Relaxed structures: amorphous Hf40Zr39Ta21 oxide

A learned potential made each cell by melting and quenching, and DFT then relaxed it at 0 K.

A cell of the glass, with its volume free (Hf13O67Ta6Zr13), relaxed in r2SCAN+rVV10:
99
Lattice="10.7317 0 0 0 10.7317 0 0 0 10.7317" pbc="T T T"
Hf 9.031 0.091 0.081
O 5.281 0.975 0.318
Zr 4.582 9.856 0.379
O 2.228 3.77 0.477
Ta 9.171 5.736 0.723
O 1.83 7.6 0.687
O 7.215 5.995 0.809
O 2.566 0.627 0.94
O 7.883 9.322 0.949
O 10.655 10.026 0.926
O 4.662 5.292 1.001
O 5.574 8.14 1.119
O 7.938 1.292 1.223
O 10.631 2.269 1.31
O 4.288 2.776 1.586
O 9.663 7.35 1.586
Ta 0.532 8.345 1.724
Hf 5.759 1.513 2.205
Zr 3.111 4.314 2.216
O 9.122 4.559 2.195
O 6.884 3.236 2.353
O 4.988 10.194 2.389
Zr 1.141 0.918 2.451
Hf 8.907 2.512 2.515
Zr 6.424 5.208 2.564
Hf 6.738 8.98 2.73
O 1.743 9.589 2.66
O 1.534 5.285 2.947
O 2.145 2.656 3.192
O 9.955 0.783 3.308
O 7.063 7.003 3.311
O 0.608 7.613 3.548
O 6.896 0.257 3.601
O 4.658 4.876 3.762
O 4.602 1.579 4.014
O 8.529 9.06 3.959
Ta 0.461 5.705 4.429
O 1.748 0.409 4.488
O 8.373 2.327 4.48
O 7.078 4.667 4.533
O 3.097 7.49 4.535
Ta 1.915 8.997 4.526
O 10.533 3.924 4.587
O 5.859 8.763 4.676
O 9.31 6.08 4.812
Zr 8.622 0.255 4.876
Hf 2.818 2.026 4.98
Hf 5.298 10.687 5.069
Hf 7.957 7.568 5.251
Hf 8.751 4.008 5.555
Ta 5.449 4.784 5.615
O 3.425 9.646 5.581
O 0.638 8.763 5.817
O 1.398 5.649 6.035
O 6.249 6.584 6.002
O 3.982 3.464 6.071
Zr 4.433 7.751 6.067
O 6.731 0.762 6.191
O 9.961 0.297 6.449
O 3.974 1.002 6.47
O 8.103 9.335 6.457
O 1.636 2.676 6.572
O 4.077 5.768 6.676
O 6.447 3.598 6.797
O 9.274 2.646 7.028
O 9.311 7.33 6.977
O 5.275 9.494 7.13
Zr 2.457 4.503 7.384
Zr 10.159 9.153 7.395
O 8.536 4.903 7.467
O 3.027 8.074 7.574
Zr 0.248 1.641 7.69
Zr 5.099 2.228 7.661
Hf 3.224 10.143 7.771
Hf 6.991 10.283 7.917
O 1.232 10.502 7.904
O 0.599 4.431 8.36
Zr 9.899 6.019 8.439
O 6.843 1.477 8.608
Hf 8.073 3.167 8.629
O 0.434 7.755 8.681
O 3.963 3.526 8.802
O 4.045 0.887 8.925
O 8.774 9.878 9.001
O 3.055 5.728 9.172
O 5.631 6.729 9.292
O 9.632 1.782 9.441
O 1.536 2.125 9.353
Hf 2.241 7.532 9.391
O 6.335 3.992 9.503
O 6.097 9.478 9.607
O 3.182 9.265 9.75
Ta 4.895 5.136 9.841
O 8.689 6.924 9.786
O 9.032 4.192 10.088
Zr 0.374 3.449 10.349
Hf 6.976 7.848 10.416
Zr 3.347 2.029 10.554
O 0.179 5.594 10.613

A cell of the glass, with its volume free (Hf13O70Ta8Zr12), relaxed in r2SCAN+rVV10:
103
Lattice="10.8291 0 0 0 10.8291 0 0 0 10.8291" pbc="T T T"
Ta 7.201 7.959 0.047
O 8.339 9.728 0.122
O 8.418 1.441 0.248
O 4.797 0.535 0.3
Hf 3.673 9.63 0.379
O 6.618 3.448 0.54
Hf 8.68 3.513 0.591
O 1.594 9.693 0.626
O 4.159 4.867 0.731
O 10.163 5.048 0.713
O 5.838 9.076 0.792
Zr 6.792 0.259 0.994
O 3.383 7.394 1.013
Hf 10.376 1.044 1.104
O 1.125 2.058 1.529
O 0.051 7.912 1.55
O 1.74 4.722 1.653
Ta 9.507 6.543 1.675
O 7.772 7.449 1.996
Zr 5.393 3.618 2.153
Ta 3.073 5.952 2.215
O 8.302 4.761 2.253
O 5.981 1.512 2.43
O 3.524 9.756 2.413
O 10.497 10.425 2.449
O 9.126 1.826 2.632
Hf 1.482 9.377 2.643
O 7.619 10.165 2.702
O 3.751 2.619 2.772
O 4.8 5.563 2.967
Hf 1.775 2.844 3.185
O 2.359 7.431 3.291
Zr 4.399 0.568 3.428
O 10.341 6.221 3.366
O 2.14 0.568 3.583
Ta 8.908 0.349 3.883
O 10.81 3.736 3.921
Zr 7.192 8.389 3.906
O 2.614 4.722 4.144
O 6.04 3.824 4.192
Hf 8.941 4.681 4.199
O 5.544 9.647 4.27
O 8.173 6.614 4.546
O 9.006 9.152 4.465
O 0.9 9.036 4.633
Hf 4.451 4.996 4.931
Zr 10.226 7.505 4.996
O 10.334 0.641 5.074
O 7.529 0.865 5.087
O 4.92 1.161 5.201
O 1.816 2.414 5.276
O 4.456 6.884 5.314
Hf 2.753 7.903 5.318
Hf 1.396 0.426 5.511
O 8.33 3.483 5.677
Zr 0.925 4.282 5.713
O 1.213 6.588 5.721
O 9.981 5.333 5.937
Zr 6.481 2.634 5.976
O 2.917 9.844 5.966
O 6.962 8.436 6.051
Zr 6.004 10.405 6.228
O 4.652 3.69 6.434
O 10.064 7.734 6.979
O 10.823 3.16 7.205
O 2.3 4.807 7.176
O 2.768 7.655 7.341
O 7.772 10.242 7.43
O 6.06 1.328 7.454
O 1.167 0.233 7.569
Zr 8.962 4.386 7.613
Ta 8.165 8.112 7.554
O 3.484 1.717 7.694
O 6.96 3.75 7.732
O 8.034 6.24 7.689
O 4.737 10.086 7.818
Hf 1.03 6.674 7.903
Ta 3.508 3.555 8.047
Hf 2.714 9.565 8.061
O 9.177 1.611 8.335
Hf 0.358 1.786 8.635
O 4.598 5.165 8.64
O 10.685 5.283 8.778
O 9.399 9.182 8.774
Ta 4.811 0.889 9.018
O 6.958 8.305 9.036
O 1.057 8.399 9.032
Ta 8.474 0.061 9.117
O 1.928 3.099 9.247
O 4.871 2.827 9.429
Hf 6.291 4.367 9.534
O 3.063 0.052 9.589
O 3.851 8.434 9.575
O 6.64 0.362 9.655
O 8.322 4.364 9.703
O 2.121 5.965 9.667
O 10.523 0.16 10.054
Zr 4.037 6.514 10.076
O 10.469 2.797 10.425
Zr 0.973 4.465 10.467
O 6.208 6.309 10.504
Zr 10.624 8.914 10.479
O 9.1 7.295 10.663

A cell of the glass, with its volume free (Hf13O67Ta6Zr13), relaxed in r2SCAN+rVV10:
99
Lattice="10.7674 0 0 0 10.7674 0 0 0 10.7674" pbc="T T T"
O 5.945 3.282 0.102
Zr 1.907 7.215 0.185
Zr 4.073 10.001 0.158
O 3.838 7.903 0.407
O 0.108 3.328 0.582
O 8.786 9.42 0.695
O 0.046 0.61 0.86
O 8.413 3.836 0.885
O 0.523 8.506 1.033
O 5.092 1.006 1.097
Ta 9.452 2.159 1.126
O 2.403 5.648 1.24
O 6.038 5.953 1.22
Hf 7.12 10.693 1.215
O 9.546 6.283 1.327
O 5.886 9.005 1.351
O 3.746 3.179 1.62
Hf 1.789 3.863 1.595
O 2.789 0.128 1.676
Zr 6.603 4.168 1.801
Hf 9.497 8.032 2.108
O 7.846 1.627 2.229
Zr 1.03 0.304 2.7
Hf 4.044 1.578 2.938
O 10.177 1.791 2.866
O 0.453 4.582 2.978
O 1.995 2.161 3.216
O 7.849 7.556 3.213
O 10.212 9.782 3.238
O 7.505 10.127 3.18
O 5.553 2.951 3.316
O 4.909 10.632 3.448
Hf 6.102 8.612 3.482
O 7.579 4.614 3.607
O 4.123 8.221 3.749
Hf 8.9 0.571 3.99
O 10.22 7.199 4.019
O 2.319 6.323 4.099
O 1.839 9.688 4.215
Ta 0.642 5.561 4.518
O 6.036 6.758 4.649
Hf 8.072 6.254 4.812
Zr 6.725 3.234 4.926
Hf 3.746 9.882 4.894
O 0.231 0.864 4.986
O 3.522 1.353 5.089
Zr 4.027 6.62 5.097
O 8.226 2.023 5.199
Zr 0.153 8.912 5.152
O 1.635 4.193 5.407
O 5.837 9.383 5.416
Hf 1.617 2.271 5.454
O 9.734 5.039 5.587
O 9.204 10.049 5.65
O 7.226 4.774 6.233
O 0.832 7.175 6.227
O 5.52 2.81 6.505
O 4.571 5.284 6.477
O 8.384 7.496 6.473
O 3.739 8.094 6.458
O 10.665 2.548 6.858
O 0.82 9.806 6.934
O 3.663 10.389 6.946
Zr 10.111 0.568 7.024
Zr 8.988 3.858 7.292
Hf 5.44 9.142 7.339
Hf 4.234 1.539 7.412
O 2.275 1.935 7.379
O 6.035 0.342 7.642
O 8.39 1.765 7.778
Ta 5.658 4.521 7.857
O 1.537 4.425 8.039
Zr 0.775 6.165 8.037
Zr 2.406 9.066 8.079
O 9.437 5.847 8.191
Ta 8.582 7.671 8.335
O 8.691 9.901 8.413
O 6.69 8.165 8.526
O 7.36 4.145 8.593
O 4.521 3.185 8.729
O 2.302 7.21 8.845
Ta 7.521 0.503 8.879
Zr 0.964 2.761 8.939
O 10.355 8.201 8.946
O 0.098 0.724 8.955
O 4.299 9.052 9.029
O 9.877 3.584 9.128
O 5.224 5.864 9.133
O 3.927 0.885 9.521
O 7.952 6.743 9.991
O 1.904 9.617 9.971
O 0.477 5.92 10.116
O 6.282 10.455 10.114
Hf 10.591 9.867 10.278
O 2.399 3.028 10.399
Hf 9.361 5.257 10.415
Zr 5.769 7.212 10.485
O 8.373 1.135 10.556
Ta 4.291 2.47 10.614

A cell of the glass, with its volume free (Hf13O70Ta8Zr12), relaxed in r2SCAN+rVV10:
103
Lattice="10.9331 0 0 0 10.9331 0 0 0 10.9331" pbc="T T T"
Ta 7.847 5.609 0.017
O 9.48 6.562 0.031
Ta 1.387 3.449 0.08
O 1.912 5.474 0.087
O 0.844 1.603 0.255
Ta 5.885 8.265 0.28
O 8.972 3.965 0.37
O 0.856 7.823 0.447
Hf 2.289 10.741 0.356
O 9.191 9.45 0.466
O 3.09 2.891 0.832
O 6.592 10.005 0.805
Hf 10.222 0.328 0.925
O 6.224 1.899 0.88
Ta 4.873 3.412 1.159
O 7.332 7.352 1.177
O 4.041 10.872 1.18
O 6.87 4.504 1.354
O 4.62 7.754 1.493
O 0.661 4.097 1.841
Zr 0.767 6.249 1.848
O 1.006 10.535 1.941
Hf 8.22 2.889 2.01
O 4.467 4.958 2.117
O 10.04 1.926 2.237
Hf 8.534 8.685 2.235
Zr 5.611 0.286 2.408
O 10.275 7.633 2.534
O 4.535 2.092 2.831
O 2.331 6.857 2.849
O 9.52 10.381 2.87
O 7.324 1.368 3.186
Zr 4.213 6.525 3.225
O 9.002 3.841 3.525
O 7.013 9.601 3.462
O 1.529 1.837 3.734
Hf 0.006 3.355 3.679
O 8.163 7.228 3.651
O 0.239 5.557 3.845
Hf 0.468 10.851 3.881
O 4.566 10.773 4.093
Hf 8.296 0.21 4.528
Zr 3.416 1.537 4.452
Hf 10.038 7.066 4.516
O 4.839 8.267 4.511
O 3.557 4.983 4.65
O 5.923 5.965 4.65
O 0.082 8.95 4.79
O 2.248 10.542 4.823
O 10.061 1.074 4.855
Zr 6.867 7.926 4.949
O 4.773 2.709 5.42
O 8.569 9.218 5.46
Ta 3.707 9.488 5.528
O 0.922 3.88 5.578
O 2.474 7.881 5.615
Zr 1.969 5.672 5.816
Ta 5.161 4.642 5.855
O 8.595 6.277 5.905
O 7.042 3.63 6.11
O 0.213 6.709 6.235
O 7.357 0.495 6.301
O 4.387 0.184 6.565
Hf 0.816 8.558 6.669
O 4.027 5.838 6.926
O 1.632 1.647 7.02
Ta 8.123 4.892 7.042
O 6.826 8.376 6.995
Zr 5.948 1.746 7.104
O 4.288 8.648 7.226
O 6.371 5.716 7.298
O 9.633 3.819 7.366
O 2.177 9.881 7.382
O 10.377 10.001 7.354
Ta 8.434 9.436 7.455
Zr 0.758 3.314 7.624
O 4.921 3.527 7.634
O 1.879 5.074 7.734
Zr 5.402 7.252 8.148
Hf 0.856 0.32 8.319
O 9.041 8 8.469
O 10.452 1.732 8.583
Zr 3.953 10.247 8.567
O 7.355 2.206 8.713
O 0.829 7.788 8.69
Hf 3.715 4.515 8.805
O 5.297 0.818 8.881
O 7.909 10.428 8.927
O 8.081 4.893 9.102
O 2.356 3.167 9.284
O 2.593 0.551 9.433
O 3.945 6.502 9.401
Zr 9.142 3.013 9.473
O 5.448 9.011 9.465
O 0.05 3.953 9.687
O 6.489 6.767 9.967
Hf 2.198 7.268 10.008
Zr 6.894 0.735 10.136
Hf 10.243 8.315 10.109
O 2.984 9.102 10.234
O 0.286 10.251 10.164
O 4.944 4.058 10.34
O 8.713 1.411 10.927

A cell of the glass, with its volume free (Hf13O67Ta6Zr13), relaxed in r2SCAN+rVV10:
99
Lattice="10.712 0 0 0 10.712 0 0 0 10.712" pbc="T T T"
O 0.349 4.134 0.138
O 0.783 8.441 0.055
Ta 9.801 2.471 0.163
Hf 9.453 8.388 0.188
O 3.416 2.707 0.289
O 5.39 0.092 0.399
Zr 2.496 7.427 0.614
O 8.616 1.049 0.692
O 5.936 4.281 0.711
O 9.618 6.362 0.682
O 7.622 9.344 0.739
O 3.375 9.442 0.844
O 0.526 1.558 1.1
Zr 1.271 10.255 1.106
Hf 2.409 4.328 1.151
O 4.564 7.085 1.186
Zr 5.21 2.009 1.264
Zr 5.669 8.853 1.32
O 1.427 6.053 1.675
O 10.031 9.683 1.736
O 9.038 3.501 1.753
O 6.956 7.152 1.853
Ta 5.564 5.567 2.121
Zr 10.274 5.101 2.258
O 3.957 4.606 2.414
O 6.866 1.467 2.498
O 1.905 8.501 2.489
O 1.191 3.75 2.62
Zr 8.339 10.541 2.584
O 4.3 1.043 2.666
O 1.72 0.341 2.947
O 6.286 9.706 2.973
O 6.978 4.843 3.181
Zr 0.564 2.018 3.322
O 9.408 1.305 3.407
Zr 7.848 2.979 3.581
O 9.278 6.251 3.651
O 5.348 6.822 3.799
Zr 7.493 7.255 3.844
O 9.86 3.819 4.066
Ta 2.071 9.427 4.086
Hf 5.514 0.593 4.2
O 8.539 8.994 4.156
O 5.626 2.68 4.335
O 0.415 9.671 4.738
O 3.384 10.667 4.934
O 7.517 0.924 5.027
O 1.588 2.267 5.004
O 2.647 7.929 5.212
O 5.566 9.043 5.346
O 7.767 3.613 5.531
Zr 9.399 5.125 5.605
Hf 4.567 7.19 5.625
O 7.623 6.426 5.767
Hf 9.619 9.103 5.938
O 0.917 5.067 6.046
O 5.119 5.261 5.954
O 10.161 7.142 6.033
Hf 5.508 3.424 6.167
O 5.284 0.941 6.312
O 10.039 3.03 6.648
Ta 1.174 3.248 6.577
Ta 3.354 0.734 6.714
Zr 8.303 1.78 6.685
O 9.699 0.24 6.779
O 3.487 2.805 6.758
Hf 1.28 7.073 6.972
O 7.904 8.71 7.096
O 3.233 6.454 7.203
Hf 6.036 9.712 7.187
O 1.568 1.121 7.313
O 5.649 7.528 7.409
O 0.6 8.962 7.403
O 3.823 9.747 7.491
O 6.853 3.009 7.686
O 8.865 5.338 7.687
Ta 7.623 6.87 7.735
O 7.315 0.455 7.954
O 1.533 3.595 8.423
Hf 0.198 10.681 8.466
O 4.009 1.157 8.688
O 4.754 4.228 8.67
O 0.783 6.338 8.693
Zr 4.376 6.335 8.805
Hf 3.299 2.978 8.991
O 6.507 5.985 9.102
O 10.002 1.709 9.153
O 8.818 7.294 9.205
O 5.883 9.405 9.244
Hf 6.716 3.899 9.494
O 3.442 8.003 9.493
O 9.359 9.89 9.543
Hf 9.97 5.481 9.56
Hf 3.855 10.035 9.649
O 1.807 10.692 9.819
O 8.678 3.878 9.867
Zr 7.338 0.186 9.951
O 6.466 2.057 10.221
O 3.079 5.528 10.326

A cell of the glass, with its volume free (Hf13O67Ta6Zr13), relaxed in r2SCAN+rVV10:
99
Lattice="10.6675 0 0 0 10.6675 0 0 0 10.6675" pbc="T T T"
O 1.768 5.359 0.059
O 3.718 10.625 0.156
Hf 9.937 3.055 0.305
Ta 1.806 9.657 0.33
Zr 0.004 6.509 0.419
O 5.998 9.193 0.413
O 8.563 8.9 0.729
Hf 5.796 4.734 0.802
Zr 7.723 10.657 0.816
O 9.848 4.822 0.988
O 3.206 8.384 1.177
O 0.952 0.319 1.271
O 4.012 5.481 1.317
O 0.573 8.483 1.282
O 4.669 2.898 1.499
Hf 2.521 4.024 1.547
O 0.909 2.793 1.59
O 6.696 6.578 1.685
O 7.282 4.061 1.86
O 9.017 2.381 2.018
Hf 4.641 9.6 1.986
O 9.707 6.903 2.244
O 6.317 0.27 2.279
O 1.324 5.489 2.403
O 9.03 0.014 2.503
O 3.65 0.432 2.831
Hf 9.948 8.806 2.828
Hf 0.012 1.474 2.923
Zr 4.725 1.981 3.385
O 3.11 3.417 3.439
O 5.31 8.342 3.422
Ta 8.155 3.625 3.469
Ta 10.602 5.692 3.615
Hf 6.932 6.92 3.694
O 8.081 8.627 3.706
O 0.486 10.243 3.808
O 6.796 2.263 3.86
O 10.175 3.72 3.881
O 8.594 5.6 3.907
Hf 7.589 0.235 4.108
O 6.307 4.95 4.17
O 0.353 7.585 4.275
O 9.118 1.565 4.495
O 3.345 6.33 4.558
O 0.971 1.89 4.728
O 2.791 9.081 4.681
O 5.549 0.223 4.803
O 1.155 5.389 5.092
O 4.676 2.849 5.326
Zr 3.062 4.38 5.272
Hf 4.812 8.915 5.348
Ta 2.035 7.348 5.423
Ta 1.483 10.638 5.409
O 8.295 3.64 5.627
O 6.456 7.644 5.729
O 3.122 0.666 5.884
O 8.022 10.218 5.894
Ta 10.019 2.589 5.971
Zr 6.328 4.152 6.017
O 4.617 5.146 6.49
O 1.019 9.126 6.506
Zr 4.879 1.186 6.615
O 3.844 7.765 6.642
O 0.402 0.975 6.795
O 2.402 3.588 6.987
O 10.357 4.098 7.092
O 1.549 6.753 7.145
O 9.326 7.195 7.111
Zr 7.897 8.676 7.051
O 5.525 9.909 7.124
O 6.342 2.452 7.267
O 8.942 1.846 7.519
O 7.001 5.438 7.543
Zr 5.022 6.542 7.874
Hf 9.028 5.387 8.114
Zr 0.378 8.052 8.142
O 9.428 9.555 8.284
O 4.193 0.977 8.508
Hf 10.347 0.731 8.66
Zr 1.681 4.312 8.658
O 6.699 8.299 8.701
O 3.435 5.597 8.782
Zr 7.43 2.324 8.939
O 0.174 5.774 8.966
O 4.059 8.151 9.187
Zr 5.11 9.782 9.169
O 1.178 10.146 9.244
O 0.459 2.585 9.346
O 8.588 3.86 9.475
O 8.844 6.708 9.833
O 6.405 0.773 9.933
O 5.85 3.374 9.891
O 1.506 7.781 9.892
O 5.658 6.224 10.019
O 8.935 1.222 10.186
O 2.864 3.206 10.201
Zr 4.351 1.975 10.286
Hf 3.307 6.729 10.49
Hf 7.216 7.536 10.637
